Relaxed structures from a DFT study of interstitial O in a stack of amorphous HfO2 between TaN(001) electrodes with 4.8 more O per nm²

They can include metastable forms and reference structures, such as a clean host or a free molecule. Learned potentials proposed many of the starting structures, and made any amorphous part.

A periodic cell (Hf57N65O127Ta65), relaxed in r2SCAN:
314
Lattice="11.2093 0 0 0 11.2093 0 -0.2153 0.2225 28.7962" pbc="T T T"
N 5.799 1.38 0.014
Ta 7.883 1.842 0.046
Ta 9.783 4.207 0.041
Ta 7.15 6.268 0.048
Ta 3.7 1.173 0.079
Ta 1.023 2.77 0.072
Ta 5.528 3.583 0.078
Ta 2.079 9.591 0.131
N 1.662 0.62 0.224
N 3.26 3.202 0.187
N 0.608 4.861 0.23
N 5.042 5.723 0.165
N 6.821 8.342 0.188
N 11.131 9.121 0.241
N 4.152 10.115 0.214
N 7.76 10.825 0.173
N 9.319 6.434 0.258
N 2.339 7.546 0.268
N 2.861 5.37 1.539
Ta 10.184 2.276 1.964
Ta 7.579 3.85 2.042
Ta 8.522 10.897 2.019
N 0.242 6.994 2.093
N 4.587 7.943 2.11
N 8.97 8.802 2.138
N 3.625 1.216 2.204
N 7.071 5.988 2.221
N 2.091 9.428 2.24
N 10.659 0.11 2.269
Ta 1.63 0.414 2.345
Ta 5.788 1.34 2.321
N 1.128 2.717 2.349
Ta 3.194 3.427 2.316
N 5.395 3.548 2.298
Ta 6.846 8.245 2.347
Ta 4.129 10.212 2.348
N 8 1.749 2.356
N 9.758 4.452 2.351
Ta 0.87 4.948 2.371
Ta 4.858 5.698 2.372
Ta 9.215 6.653 2.353
Ta 2.456 7.252 2.389
Ta 11.115 9.124 2.403
N 6.309 10.393 2.428
N 10.184 2.296 4.019
N 7.549 3.983 4.333
Ta 4.7 7.752 4.337
N 8.423 10.878 4.331
Ta 3.814 0.928 4.368
Ta 7.148 6.238 4.375
Ta 0.25 7.162 4.372
Ta 1.877 9.586 4.392
N 1.57 0.573 4.514
N 3.166 3.051 4.511
Ta 5.341 3.497 4.491
N 0.662 4.952 4.535
Ta 2.888 5.293 4.486
N 9.351 6.463 4.531
Ta 8.92 8.676 4.46
Ta 6.199 10.554 4.531
Ta 10.547 0.255 4.633
N 5.994 1.449 4.575
Ta 8.189 1.871 4.618
Ta 9.754 4.319 4.636
N 2.481 7.477 4.583
N 6.758 8.413 4.639
N 4.107 9.891 4.568
Ta 0.982 2.713 4.65
N 5.05 5.645 4.713
N 10.96 9.317 4.707
N 3.549 0.887 6.553
Ta 7.79 3.958 6.58
N 7.234 6.171 6.63
N 0.312 6.907 6.648
N 4.485 7.851 6.603
Ta 8.534 10.831 6.604
Ta 1.402 0.688 6.676
N 7.919 1.772 6.73
Ta 10.183 2.296 6.71
Ta 3.416 3.067 6.723
N 5.602 3.656 6.657
Ta 0.626 4.676 6.671
N 2.834 5.282 6.75
Ta 9.392 6.776 6.714
Ta 2.351 7.506 6.748
N 8.863 8.785 6.7
N 2.031 9.675 6.654
N 6.362 10.572 6.682
Ta 5.682 1.469 6.844
Ta 4.208 10.024 6.805
Ta 6.609 8.351 6.865
Ta 11.133 9.099 6.949
N 10.592 0.062 6.977
N 1.174 2.706 7.005
N 9.792 4.543 6.998
Ta 5.059 5.749 6.964
N 8.428 10.817 8.744
N 1.6 0.521 8.806
Ta 3.805 0.927 8.829
Ta 8.042 2.094 8.821
N 10.114 2.296 8.791
N 7.648 4.089 8.794
N 9.298 6.73 8.844
Ta 6.328 10.305 8.842
N 3.169 3.035 8.862
Ta 5.315 3.651 8.904
N 0.718 4.924 8.858
Ta 7.147 6.138 8.884
Ta 0.354 7.2 8.942
N 2.51 7.382 8.879
Ta 4.658 7.874 8.914
Ta 1.917 9.577 8.93
N 5.966 1.446 9.008
Ta 2.868 5.154 9.01
N 4.104 9.97 9.03
N 6.904 8.268 9.073
N 10.903 9.17 9.153
Ta 10.432 11.123 9.211
Ta 9.895 4.495 9.343
N 4.952 5.755 9.272
Ta 0.912 2.473 9.497
Ta 8.817 8.727 9.71
O 11.125 0.957 10.7
O 7.95 2.206 10.801
O 6.217 10.521 10.82
O 4.035 0.785 10.923
O 5.158 3.493 10.883
O 10.97 3.525 10.861
O 2.686 4.957 10.939
O 7.162 5.87 10.88
O 9.39 10.307 10.945
O 0.7 7.124 11.004
O 2.211 9.597 10.951
O 9.742 5.45 11.06
O 4.678 7.884 11.05
O 1.895 2.257 11.178
Hf 6.027 1.331 11.327
Hf 5.267 5.942 11.55
O 8.495 8.084 11.466
Hf 4.24 9.925 11.59
Hf 0.664 5.24 11.952
Hf 3.432 3.124 12.273
Hf 0.825 0.946 12.516
Hf 8.596 6.254 12.521
Hf 1.321 8.508 12.503
Hf 8.802 2.596 12.605
O 0.223 10.236 12.696
Hf 9.351 9.606 12.831
O 7.503 1.091 12.879
O 5.197 2.338 13.021
O 7.851 4.323 12.995
O 4.333 4.918 13.048
O 6.482 6.667 13.065
O 5.237 10.897 13.06
O 1.844 4.077 13.242
O 10.377 7.915 13.169
O 3.178 9.156 13.257
O 2.587 1.366 13.403
O 10.55 1.938 13.367
O 1.615 6.586 13.355
O 10.487 5.369 13.486
O 7.71 8.99 14.111
Hf 5.952 1.004 14.281
O 9.424 10.858 14.428
Hf 2.991 5.256 14.571
O 8.5 2.634 14.72
O 4.257 7.007 14.661
O 8.426 6.296 14.781
Hf 6.297 7.601 14.806
O 1.195 8.62 14.812
Hf 11.086 6.788 14.853
Hf 7.416 4.356 15.026
O 0.657 0.475 15.142
O 3.337 3.245 15.159
Hf 3.28 8.607 15.339
Hf 2.525 1.243 15.416
Hf 9.965 1.443 15.464
O 4.446 0.716 15.624
O 5.183 9.277 15.676
O 7.069 0.21 15.774
O 10.029 8.394 15.838
O 6.115 3.091 15.92
O 1.628 6.231 15.852
Hf 8.335 9.822 15.914
O 6.302 5.931 16.074
O -0.111 2.909 16.238
Hf 0.376 9.853 16.164
O 2.515 10.352 16.47
O 7.36 8.139 16.635
O 10.514 5.797 16.707
O 8.395 4.387 16.846
O 3.745 5.195 16.759
O 9.889 10.877 16.832
Hf 8.6 6.535 16.889
Hf 4.308 3.275 16.983
Hf 5.495 10.805 17.084
O 3.51 7.719 17.24
O 2.651 2.054 17.263
O 8.951 1.855 17.459
Hf 10.384 3.963 17.67
Hf 2.114 6.27 17.848
O 5.409 1.628 17.854
Hf 5.249 6.453 17.854
O 0.851 8.895 17.877
O 7.243 10.249 17.924
Hf 7.221 2.803 18.061
O 0.785 0.513 18.155
O 9.433 7.678 18.339
O 5.726 4.325 18.398
O 1.241 4.391 18.379
O 7.344 6.353 18.637
Hf 10.032 0.491 18.744
Hf 2.298 10.323 18.719
O 4.447 10.654 18.811
Hf 1.677 2.348 19.007
O 10.849 2.486 19.123
O 5.619 8.13 19.09
Hf 7.653 8.58 19.075
O 3.639 3.138 19.238
O 3.739 5.974 19.163
O 8.504 3.767 19.328
O 0.992 6.838 19.507
O 9.362 9.909 19.475
Hf 10.864 8.436 19.586
Hf 4.694 1.37 19.848
O 6.785 1.682 19.789
O 2.666 0.842 19.974
O 2.942 9.021 20.14
O 0.738 10.101 20.098
O 10.32 5.065 20.288
O 9.151 1.234 20.411
Hf 4.546 4.559 20.385
Hf 8.225 5.486 20.397
O 8.532 7.46 20.713
Hf 4.849 9.099 20.807
O 7.032 9.507 20.941
Hf 10.005 3.002 20.961
Hf 1.106 5.455 21.036
O 1.025 3.255 21.172
O 6.366 4.987 21.231
Hf 7.457 0.413 21.279
O 5.293 11.342 21.368
O 4.903 2.799 21.488
O 3.086 5.046 21.645
O 10.906 8.461 21.722
O 4.798 7.409 21.801
Hf 1.723 9.522 21.851
O 8.601 4.218 22.104
O 1.92 7.265 22.128
Hf 8.638 8.646 22.372
O 3.626 9.911 22.408
O 8.937 10.667 22.359
O 0.956 11.263 22.541
O 10.429 1.976 22.603
O 7.28 1.743 22.707
Hf 6.338 3.557 22.833
O 0.147 5.396 22.751
Hf 1.135 2.484 23.22
Hf 3.725 6.442 23.152
O 9.359 6.907 23.154
Hf 4.399 0.3 23.378
Hf 0.304 7.423 23.512
Hf 10.428 11.18 23.587
O 4.837 4.738 23.862
Hf 9.435 4.945 23.86
O 7.393 8.413 23.939
O 6.242 10.854 23.92
O 2.871 1.531 23.992
O 1.473 9.069 24.064
O 10.033 9.106 24.165
O 5.338 2.162 24.323
O 2.171 3.922 24.262
O 7.628 3.515 24.524
O 4.552 7.939 24.489
O 10.821 3.622 24.602
O 2.148 6.651 24.616
O 0.488 1.265 24.727
O 9.155 0.968 24.854
Hf 7.18 1.351 24.984
O 8.097 5.871 25.024
O 3.696 10.46 25.006
O 10.694 6.317 25.08
Hf 6.054 9.289 25.233
Hf 3.919 3.391 25.33
Hf 8.925 7.715 25.329
Hf 2.894 8.47 25.516
Hf 1.025 4.974 25.629
Hf 2.056 0.415 25.807
Hf 10.238 2.247 26.206
Hf 7.389 4.481 26.407
O 7.717 8.96 26.433
O 6.233 11.237 26.357
O 2.901 4.731 26.564
O 5.397 3.794 26.739
O 3.271 1.657 26.765
O 7.782 2.242 26.75
O 9.464 4.295 26.764
O 0.245 0.65 26.88
O 0.75 3.281 26.863
O 2.001 9.817 26.891
O 6.805 6.378 26.988
O 4.989 9.108 27.002
O 1.018 6.501 27.103
O 3.521 7.219 27.064
O 9.986 7.987 27.087
O 9.412 10.725 27.317
Ta 5.815 10.7 28.152
Ta 2.644 5.822 28.256
Ta 8.73 9.313 28.315
N 9.907 2.261 28.449
N 7.433 4.314 28.626
Ta -0.127 7.247 28.563
Ta 10.646 0.302 28.694
Ta 4.406 8.082 28.666

A periodic cell (Hf57N65O127Ta65), relaxed in r2SCAN:
314
Lattice="11.2093 0 0 0 11.2093 0 -0.2153 0.2225 28.7962" pbc="T T T"
Ta 10.923 0.263 0.046
N 5.874 1.341 0.017
Ta 5.515 3.579 0.049
Ta 3.831 1.195 0.099
Ta 7.879 1.86 0.083
N 3.282 3.234 0.139
Ta 9.721 4.25 0.106
N 5.147 5.763 0.099
Ta 7.268 6.365 0.077
Ta 2.045 9.583 0.096
N 4.135 10.153 0.137
N 6.851 8.354 0.169
N 11.084 9.227 0.185
N 8.264 10.858 0.152
N 0.644 4.87 0.26
N 9.397 6.399 0.271
N 2.345 7.573 0.259
N 1.759 0.526 0.384
N 2.907 5.4 1.511
Ta 10.325 2.308 2.022
Ta 7.726 3.892 2.03
N 6.239 10.379 2.013
N 0.273 7.042 2.058
N 4.617 7.962 2.097
N 3.724 1.236 2.195
N 7.118 6.029 2.228
N 2.121 9.467 2.24
N 10.674 0.141 2.266
Ta 5.907 1.364 2.306
N 1.215 2.738 2.296
Ta 3.236 3.45 2.289
N 5.487 3.576 2.265
Ta 4.894 5.732 2.344
Ta 9.276 6.676 2.343
Ta 6.882 8.275 2.31
N 9.02 8.814 2.286
Ta 4.14 10.208 2.296
Ta 8.296 10.831 2.308
Ta 1.697 0.424 2.442
N 8.143 1.772 2.352
N 9.882 4.458 2.418
Ta 0.906 4.979 2.353
Ta 2.488 7.281 2.391
Ta 11.164 9.195 2.361
Ta 3.932 0.934 4.332
N 10.281 2.228 4.273
N 7.63 4.043 4.329
Ta 0.352 7.162 4.307
Ta 4.651 7.784 4.326
Ta 6.356 10.587 4.309
Ta 7.287 6.292 4.37
Ta 1.931 9.711 4.447
Ta 10.799 0.097 4.532
N 1.735 0.76 4.511
Ta 1.104 2.878 4.544
N 3.281 3.068 4.517
Ta 5.388 3.628 4.454
Ta 2.909 5.299 4.509
N 9.483 6.53 4.515
Ta 8.818 8.656 4.504
N 8.584 10.922 4.465
N 6.025 1.544 4.577
Ta 8.178 1.938 4.612
N 0.704 5.054 4.551
N 2.484 7.551 4.568
N 6.654 8.425 4.615
N 4.173 9.952 4.553
Ta 9.841 4.385 4.655
N 5.126 5.738 4.666
N 10.956 9.183 4.67
N 3.631 0.935 6.526
N 6.345 10.591 6.53
Ta 1.453 0.59 6.597
Ta 10.17 2.362 6.625
N 5.659 3.667 6.635
Ta 7.819 3.981 6.591
N 7.21 6.182 6.616
N 4.531 7.896 6.629
Ta 8.442 10.728 6.639
N 7.991 1.767 6.704
Ta 3.48 3.092 6.733
Ta 0.69 4.737 6.687
N 2.875 5.336 6.737
Ta 9.32 6.722 6.712
N 0.313 6.973 6.684
Ta 2.383 7.585 6.742
N 8.933 8.745 6.741
N 2.129 9.718 6.664
Ta 5.746 1.491 6.822
N 1.195 2.686 6.787
Ta 6.674 8.383 6.849
Ta 4.283 10.1 6.844
N 10.525 0.146 6.882
Ta -0.019 9.176 6.913
N 9.848 4.571 7.026
Ta 5.071 5.739 6.959
N 10.192 2.323 8.741
N 8.453 10.828 8.739
N 1.61 0.565 8.761
Ta 3.831 0.939 8.82
Ta 8.126 2.11 8.784
N 7.671 4.102 8.787
N 2.501 7.393 8.835
Ta 6.343 10.339 8.811
N 3.134 3.032 8.856
Ta 5.33 3.66 8.889
N 0.759 4.889 8.878
Ta 7.181 6.152 8.886
N 9.335 6.738 8.852
Ta 4.699 7.888 8.913
Ta 1.889 9.622 8.918
N 6.008 1.455 8.984
Ta 2.893 5.139 9.008
Ta 0.355 7.211 8.969
N 4.09 9.965 9.034
N 6.907 8.283 9.077
N 10.886 9.145 9.125
Ta 10.505 11.136 9.12
N 4.972 5.764 9.243
Ta 9.91 4.498 9.344
Ta 0.95 2.506 9.505
Ta 8.812 8.758 9.723
O -0.057 0.949 10.662
O 7.984 2.208 10.78
O 6.21 10.524 10.804
O 4.051 0.8 10.918
O 5.164 3.496 10.884
O 10.981 3.523 10.877
O 7.136 5.867 10.878
O 2.185 9.601 10.944
O 9.403 10.281 10.946
O 2.772 5.012 10.951
O 0.699 7.11 10.995
O 4.665 7.871 11.039
O 9.722 5.436 11.068
O 1.91 2.265 11.178
Hf 6.061 1.33 11.279
Hf 5.226 5.904 11.538
O 8.478 8.074 11.471
Hf 4.229 9.907 11.559
Hf 0.657 5.226 11.969
Hf 3.46 3.091 12.284
Hf 0.811 0.929 12.483
Hf 8.561 6.237 12.514
Hf 1.31 8.502 12.508
Hf 8.798 2.58 12.599
O 0.212 10.227 12.707
Hf 9.338 9.588 12.831
O 7.507 1.055 12.851
O 5.21 2.27 13.014
O 7.833 4.301 12.991
O 4.355 4.871 13.081
O 6.448 6.644 13.063
O 5.232 10.778 13.071
O 1.848 4.06 13.222
O 10.369 7.901 13.177
O 3.15 9.133 13.25
O 2.574 1.33 13.389
O 10.537 1.901 13.361
O 1.605 6.573 13.358
O 10.481 5.349 13.488
O 7.691 8.967 14.124
Hf 5.947 0.898 14.243
O 9.411 10.823 14.446
Hf 2.977 5.234 14.571
O 8.482 2.611 14.716
O 4.232 6.985 14.664
O 8.397 6.27 14.783
Hf 6.277 7.573 14.804
O 1.173 8.597 14.828
Hf 11.063 6.766 14.862
Hf 7.385 4.329 15.02
O 3.325 3.214 15.145
O 0.638 0.452 15.164
Hf 3.26 8.587 15.339
Hf 2.513 1.213 15.399
Hf 9.939 1.411 15.466
O 4.435 0.693 15.607
O 5.163 9.247 15.692
O 7.047 0.183 15.786
O 1.594 6.186 15.854
O 10.004 8.36 15.869
Hf 8.308 9.792 15.929
O 6.109 3.077 15.963
O 6.272 5.909 16.076
O 11.075 2.88 16.233
Hf 0.35 9.836 16.171
O 2.5 10.327 16.481
O 10.482 5.761 16.714
O 7.343 8.112 16.654
O 8.362 4.361 16.843
O 3.712 5.164 16.76
O 9.858 10.85 16.848
Hf 8.57 6.501 16.9
Hf 4.289 3.249 16.977
Hf 5.457 10.786 17.093
O 2.629 2.026 17.248
O 3.46 7.686 17.237
O 8.937 1.838 17.471
Hf 10.341 3.916 17.662
O 5.368 1.596 17.864
Hf 2.068 6.234 17.856
Hf 5.207 6.425 17.854
O 0.813 8.879 17.895
O 7.189 10.221 17.939
O 0.761 0.496 18.129
Hf 7.189 2.781 18.058
O 5.686 4.298 18.412
O 1.193 4.354 18.377
O 9.396 7.593 18.401
O 7.286 6.324 18.64
Hf 2.252 10.312 18.723
Hf 10.018 0.444 18.764
O 4.406 10.624 18.834
Hf 1.647 2.324 18.972
O 10.826 2.454 19.146
O 5.559 8.108 19.099
Hf 7.6 8.543 19.092
O 3.595 3.117 19.238
O 3.695 5.948 19.162
O 8.492 3.755 19.314
O 0.945 6.796 19.523
O 9.31 9.861 19.457
Hf 10.829 8.412 19.592
O 6.736 1.685 19.803
Hf 4.651 1.358 19.858
O 2.618 0.829 19.975
O 0.653 10.128 20.097
O 2.851 9.015 20.16
O 9.108 1.19 20.41
Hf 4.488 4.538 20.394
O 10.262 5.057 20.388
Hf 8.161 5.46 20.404
O 8.393 7.429 20.76
Hf 4.775 9.114 20.786
O 6.958 9.502 20.945
Hf 9.96 2.962 20.973
Hf 1.038 5.45 21.096
O 6.303 4.961 21.237
Hf 7.414 0.395 21.28
O 0.938 3.245 21.267
O 5.234 11.32 21.381
O 4.825 2.779 21.506
O 3.031 5.066 21.65
O 10.823 8.448 21.726
O 4.737 7.437 21.81
Hf 1.627 9.547 21.866
O 8.513 4.152 22.101
O 1.833 7.289 22.152
Hf 8.5 8.604 22.429
O 3.529 9.93 22.422
O 8.846 10.619 22.397
O 10.308 1.946 22.64
O 0.814 11.286 22.56
O 7.177 1.711 22.702
O 0.11 5.413 22.841
Hf 6.277 3.529 22.852
Hf 3.664 6.471 23.14
O 9.269 6.864 23.152
Hf 0.999 2.359 23.255
Hf 4.347 0.303 23.375
Hf 0.171 7.453 23.534
Hf 10.316 11.08 23.679
Hf 9.387 4.873 23.807
O 4.769 4.752 23.864
O 2.744 1.401 23.99
O 7.252 8.322 23.992
O 6.18 10.866 23.975
O 1.345 9.112 24.07
O 9.896 9.032 24.195
O 5.235 2.144 24.33
O 2.101 3.816 24.274
O 4.457 7.967 24.504
O 7.536 3.397 24.565
O 10.75 3.557 24.603
O 2.064 6.69 24.602
O 9.043 0.972 24.832
O 7.88 5.718 24.8
O 0.362 1.122 24.874
Hf 7.099 1.338 25.051
O 10.539 6.284 25.107
O 3.708 10.444 25.063
Hf 3.872 3.434 25.34
Hf 5.96 9.33 25.252
Hf 8.726 7.495 25.378
Hf 2.782 8.488 25.496
Hf 0.976 5.02 25.551
Hf 2.086 0.481 25.842
Hf 10.149 2.301 26.259
O 7.83 9.168 26.306
Hf 7.37 4.48 26.391
O 2.879 4.796 26.514
O 6.254 11.207 26.519
O 3.32 1.73 26.736
O 5.383 3.826 26.747
O 7.817 2.232 26.793
O 9.362 4.313 26.76
O 0.587 3.604 26.89
O 7.317 6.562 26.932
O 1.881 9.889 26.864
O 3.468 7.288 27.045
O 9.965 7.991 27.047
O 9.843 11.01 27.014
O 0.984 6.544 27.083
O 5.101 9.081 27.073
O 0.539 1.302 27.217
Ta 8.992 9.608 27.828
Ta 2.611 5.854 28.226
Ta 5.963 10.542 28.349
N 9.83 2.357 28.557
N 7.362 4.351 28.621
Ta -0.107 7.241 28.584
Ta 4.396 8.087 28.686
Ta 0.862 2.939 28.775

A periodic cell (Hf57N65O127Ta65), relaxed in r2SCAN:
314
Lattice="11.2093 0 0 0 11.2093 0 -0.2153 0.2225 28.7962" pbc="T T T"
N 5.84 1.408 0.029
Ta 10.995 0.299 0.081
Ta 3.792 1.307 0.09
Ta 7.836 1.905 0.099
Ta 1.026 2.86 0.117
Ta 5.514 3.657 0.083
Ta 9.738 4.278 0.1
N 5.154 5.811 0.148
Ta 7.28 6.414 0.087
N 4.069 10.232 0.125
N 8.143 10.853 0.143
N 3.267 3.34 0.175
N 0.609 4.955 0.22
N 2.32 7.668 0.199
N 6.816 8.379 0.179
N 10.999 9.273 0.194
N 9.384 6.449 0.266
N 1.732 0.852 0.403
N 2.867 5.503 1.536
Ta 7.67 3.949 2.045
N 0.232 7.124 2.039
N 6.169 10.434 2.006
Ta 10.281 2.379 2.053
N 4.576 8.037 2.084
N 2.024 9.599 2.113
N 10.618 0.201 2.223
N 3.707 1.324 2.198
N 7.084 6.096 2.247
Ta 5.882 1.41 2.316
N 8.101 1.826 2.334
Ta 3.202 3.541 2.324
N 5.452 3.639 2.3
Ta 9.237 6.73 2.34
Ta 6.852 8.34 2.311
N 8.982 8.87 2.284
Ta 4.066 10.276 2.284
Ta 8.249 10.882 2.286
Ta 1.662 0.531 2.449
N 1.163 2.853 2.416
N 9.826 4.537 2.428
Ta 0.874 5.071 2.369
Ta 4.868 5.809 2.357
Ta 2.439 7.419 2.354
Ta 11.111 9.238 2.382
Ta 3.887 0.985 4.321
N 10.189 2.281 4.291
N 7.569 4.1 4.314
Ta 0.347 7.199 4.304
Ta 4.568 7.83 4.316
Ta 6.356 10.611 4.308
Ta 7.28 6.339 4.387
Ta 10.795 0.163 4.495
N 1.722 0.821 4.519
N 3.228 3.143 4.521
Ta 5.338 3.72 4.498
Ta 2.883 5.401 4.512
N 9.472 6.614 4.522
Ta 8.793 8.733 4.508
Ta 1.896 9.781 4.456
N 4.153 10.028 4.534
N 8.58 10.989 4.454
N 5.944 1.589 4.58
Ta 8.072 1.978 4.56
N 0.665 5.07 4.561
N 2.439 7.635 4.576
N 6.598 8.453 4.609
Ta 1.039 2.894 4.662
Ta 9.768 4.461 4.657
N 5.108 5.816 4.68
N 10.929 9.228 4.675
N 3.63 0.994 6.54
N 6.312 10.654 6.518
Ta 1.45 0.665 6.631
Ta 10.183 2.439 6.62
Ta 7.813 4.04 6.573
N 7.196 6.236 6.637
N 4.51 7.967 6.616
Ta 8.406 10.749 6.617
N 8.008 1.817 6.665
Ta 3.458 3.153 6.717
N 5.642 3.753 6.66
Ta 0.717 4.793 6.716
N 2.859 5.397 6.734
Ta 9.327 6.77 6.729
N 0.307 7.031 6.673
N 8.924 8.779 6.745
N 2.108 9.786 6.654
N 10.509 0.202 6.828
Ta 5.744 1.575 6.818
Ta 2.372 7.651 6.772
Ta 6.655 8.432 6.839
N 1.196 2.739 6.947
Ta -0.031 9.229 6.914
Ta 4.266 10.146 6.853
N 9.859 4.626 7.04
Ta 5.037 5.816 6.975
N 10.168 2.356 8.733
N 8.446 10.864 8.73
N 1.639 0.592 8.772
Ta 3.855 0.994 8.828
Ta 8.098 2.151 8.775
N 7.681 4.149 8.778
Ta 6.348 10.383 8.795
N 3.186 3.098 8.854
Ta 5.339 3.685 8.901
N 0.758 4.959 8.905
Ta 7.2 6.208 8.9
N 9.334 6.783 8.876
N 2.501 7.437 8.875
Ta 4.663 7.895 8.923
Ta 1.9 9.668 8.928
N 6.015 1.483 8.998
Ta 2.907 5.212 9.002
Ta 0.346 7.258 8.977
N 4.098 10 9.045
N 6.906 8.331 9.066
N 10.882 9.198 9.129
Ta 10.474 11.18 9.053
Ta 9.911 4.528 9.34
N 5.017 5.777 9.262
Ta 0.927 2.521 9.464
Ta 8.817 8.786 9.745
O -0.074 0.958 10.621
O 8.008 2.218 10.77
O 6.212 10.54 10.795
O 4.07 0.852 10.928
O 5.195 3.53 10.886
O 10.961 3.522 10.869
O 7.16 5.884 10.878
O 2.793 5.048 10.95
O 0.71 7.141 11.001
O 2.192 9.657 10.965
O 9.359 10.294 10.972
O 1.907 2.283 11.14
O 9.755 5.47 11.061
O 4.673 7.886 11.05
Hf 6.093 1.334 11.296
Hf 5.241 5.903 11.546
O 8.482 8.07 11.48
Hf 4.246 9.933 11.571
Hf 0.691 5.227 11.941
Hf 3.472 3.071 12.251
Hf 0.827 0.902 12.415
Hf 8.598 6.235 12.522
Hf 1.326 8.501 12.515
Hf 8.858 2.569 12.586
O 0.205 10.207 12.703
Hf 9.342 9.571 12.842
O 7.54 1.068 12.853
O 5.23 2.284 13.01
O 7.884 4.282 12.985
O 4.367 4.852 13.072
O 6.478 6.607 13.074
O 5.263 10.825 13.065
O 1.867 4.042 13.197
O 10.364 7.867 13.184
O 2.576 1.295 13.347
O 3.172 9.129 13.261
O 10.585 1.859 13.36
O 1.623 6.56 13.352
O 10.516 5.316 13.476
O 7.704 8.926 14.132
Hf 5.987 0.939 14.263
O 9.415 10.799 14.461
Hf 2.99 5.195 14.555
O 8.535 2.587 14.711
O 4.247 6.943 14.659
O 8.452 6.223 14.795
Hf 6.288 7.537 14.811
O 1.178 8.571 14.822
Hf 11.074 6.729 14.858
Hf 7.424 4.292 15.01
O 3.336 3.163 15.115
O 0.658 0.412 15.199
Hf 3.261 8.535 15.335
Hf 2.538 1.161 15.355
Hf 9.978 1.379 15.48
O 4.453 0.644 15.59
O 5.17 9.192 15.685
O 7.053 0.134 15.788
O 1.611 6.154 15.847
O 6.127 3.005 15.909
O 10.021 8.318 15.879
Hf 8.325 9.749 15.937
O 6.292 5.853 16.062
Hf 0.369 9.796 16.193
O 11.082 2.84 16.306
O 2.526 10.264 16.489
O 3.723 5.101 16.744
O 7.357 8.056 16.65
O 10.513 5.716 16.751
Hf 4.304 3.185 16.942
O 8.379 4.311 16.852
Hf 8.596 6.453 16.903
O 9.873 10.798 16.86
Hf 5.467 10.722 17.074
O 2.63 1.974 17.206
O 3.478 7.626 17.237
O 8.941 1.766 17.482
Hf 10.34 3.889 17.733
O 5.38 1.534 17.841
Hf 5.221 6.371 17.835
Hf 2.079 6.18 17.852
O 0.829 8.82 17.907
O 7.202 10.159 17.934
Hf 7.205 2.705 18.048
O 0.77 0.417 18.13
O 5.699 4.231 18.386
O 1.225 4.3 18.436
O 9.407 7.554 18.406
O 7.302 6.263 18.637
Hf 2.269 10.239 18.732
Hf 10.026 0.39 18.774
O 4.422 10.554 18.827
Hf 1.661 2.247 18.932
O 3.718 5.886 19.145
O 5.579 8.05 19.08
Hf 7.618 8.487 19.097
O 10.843 2.38 19.173
O 3.615 3.034 19.199
O 8.487 3.669 19.317
O 0.952 6.736 19.517
O 9.324 9.808 19.478
Hf 10.846 8.355 19.603
Hf 4.671 1.282 19.83
O 6.754 1.6 19.786
O 2.633 0.768 19.958
O 0.674 10.067 20.127
O 2.859 8.927 20.15
Hf 4.508 4.451 20.341
O 10.276 4.96 20.295
O 9.125 1.127 20.436
Hf 8.169 5.386 20.389
O 8.413 7.349 20.771
Hf 4.784 9.037 20.762
Hf 9.979 2.882 21.012
O 6.982 9.431 20.951
Hf 1.027 5.351 21.059
O 6.309 4.88 21.225
Hf 7.428 0.334 21.296
O 0.915 3.161 21.331
O 5.265 11.246 21.349
O 4.829 2.699 21.489
O 3.03 4.952 21.594
O 10.833 8.364 21.735
O 4.742 7.337 21.751
Hf 1.64 9.461 21.889
O 8.55 4.114 22.098
O 1.839 7.176 22.131
Hf 8.529 8.556 22.423
O 3.547 9.874 22.381
O 8.857 10.57 22.423
O 7.169 1.684 22.693
O 10.308 1.85 22.69
O 0.803 11.174 22.654
Hf 6.251 3.481 22.848
O 0.044 5.339 22.778
Hf 3.668 6.338 23.052
O 9.272 6.835 23.201
Hf 4.396 0.263 23.312
Hf 0.995 2.251 23.323
Hf 0.188 7.339 23.532
Hf 10.297 11.043 23.739
O 4.731 4.659 23.846
Hf 9.375 4.827 23.827
O 2.749 1.28 23.938
O 6.247 10.847 23.942
O 7.275 8.314 23.995
O 1.425 8.956 24.06
O 9.94 8.994 24.218
O 5.213 2.096 24.343
O 2.059 3.708 24.342
O 4.531 7.806 24.44
O 7.511 3.385 24.569
O 10.71 3.489 24.649
O 2.061 6.463 24.564
O 9.009 0.967 24.849
O 7.878 5.702 24.82
O 0.38 1.05 25.029
O 3.873 10.337 24.957
Hf 7.06 1.315 25.055
O 10.556 6.202 25.118
Hf 5.925 9.316 25.222
Hf 3.845 3.366 25.383
Hf 8.731 7.493 25.376
Hf 2.856 8.199 25.415
Hf 0.925 4.863 25.653
Hf 2.197 0.23 25.783
Hf 10.02 2.256 26.306
O 7.833 9.203 26.292
Hf 7.352 4.49 26.405
O 6.206 11.214 26.514
O 2.793 4.683 26.575
O 3.275 1.644 26.724
O 5.363 3.865 26.744
O 7.791 2.258 26.801
O 9.402 4.301 26.758
O 2.336 9.546 26.772
O 0.623 3.182 26.902
O 7.327 6.581 26.936
O 3.559 7.121 27.036
O 9.973 8.057 27.026
O 0.993 6.535 27.053
O 5.106 9.045 27.068
O 9.708 11.241 27.084
O 0.852 11.16 27.297
Ta 8.964 9.713 27.794
Ta 2.58 5.852 28.244
Ta 5.911 10.534 28.344
Ta -0.131 7.302 28.549
N 9.851 2.356 28.592
N 7.376 4.384 28.627
Ta 1.812 9.927 28.635
Ta 4.351 8.086 28.677
